Relaxed surfaces of IrGeSn2 (Cmce)

Miller indices refer to the conventional cell with roughly a = 17.5 Å, b = 6.2 Å, c = 6.2 Å. A slab's termination, or an adsorbate's site, needn't be the most stable one. Unless it was free, the lattice is the bulk crystal's, which may come from another functional.

A (100) slab (4 Ge, 4 Ir and 8 Sn atoms), relaxed in RPBE:
16
Lattice="6.27 0 0 0 6.2645 0 0 0 20.0745" pbc="T T F"
Sn 1.238 1.237 7.025
Sn 4.373 1.895 7.025
Sn 1.897 4.369 7.025
Sn 5.032 5.027 7.025
Ir 3.135 0 8.716
Ir 0 3.132 8.716
Ge 5.34 0.929 10.037
Ge 2.205 2.203 10.037
Ge 4.065 4.061 10.037
Ge 0.93 5.335 10.037
Ir 3.135 0 11.358
Ir 0 3.132 11.358
Sn 1.238 1.237 13.05
Sn 4.373 1.895 13.05
Sn 1.897 4.369 13.05
Sn 5.032 5.027 13.05

A (100) slab with C added as an adsorbate (1 C, 4 Ge, 4 Ir and 8 Sn atoms), relaxed in RPBE with the first 10 atoms held:
17
Lattice="0 6.2645 0 -6.27 0 0 0 0 20.0745" pbc="T T F"
Sn -5.032 1.237 5.775
Sn -1.897 1.895 5.775
Sn -4.373 4.369 5.775
Sn -1.238 5.027 5.775
Ir -3.135 0 7.466
Ir 0 3.132 7.466
Ge -0.93 0.929 8.787
Ge -4.065 2.203 8.787
Ge -2.205 4.061 8.787
Ge -5.34 5.335 8.787
Ir -3.09 0.086 10.182
Ir -0.086 3.088 10.182
Sn -5.083 1.215 11.589
Sn -1.214 5.081 11.589
Sn -4.334 4.33 11.693
Sn -2.001 2 12.016
C -5.754 5.75 12.659

A (100) slab (4 Ge, 4 Ir and 8 Sn atoms), relaxed in RPBE with the first 10 atoms held:
16
Lattice="0 6.2645 0 -6.27 0 0 0 0 20.0745" pbc="T T F"
Sn -5.032 1.237 5.775
Sn -1.897 1.895 5.775
Sn -4.373 4.369 5.775
Sn -1.238 5.027 5.775
Ir -3.135 0 7.466
Ir 0 3.132 7.466
Ge -0.93 0.929 8.787
Ge -4.065 2.203 8.787
Ge -2.205 4.061 8.787
Ge -5.34 5.335 8.787
Ir 0.001 3.134 10.108
Ir -3.133 6.264 10.108
Sn -5.079 1.189 11.764
Sn -1.944 1.944 11.764
Sn -4.324 4.321 11.764
Sn -1.186 5.079 11.768

A (100) slab with CH3 added as an adsorbate (1 C, 4 Ge, 3 H, 4 Ir and 8 Sn atoms), relaxed in RPBE with the first 10 atoms held:
20
Lattice="0 6.2645 0 -6.27 0 0 0 0 20.0745" pbc="T T F"
Sn -5.032 1.237 5.775
Sn -1.897 1.895 5.775
Sn -4.373 4.369 5.775
Sn -1.238 5.027 5.775
Ir -3.135 0 7.466
Ir 0 3.132 7.466
Ge -0.93 0.929 8.787
Ge -4.065 2.203 8.787
Ge -2.205 4.061 8.787
Ge -5.34 5.335 8.787
Ir -0.096 3.161 10.136
Ir -3.108 6.168 10.136
Sn -5.15 1.12 11.62
Sn -2.023 1.923 11.724
Sn -4.346 4.245 11.727
Sn -1.112 5.153 11.769
C -1.395 4.872 13.971
H -1.147 3.842 14.254
H -2.43 5.099 14.25
H -0.71 5.572 14.461
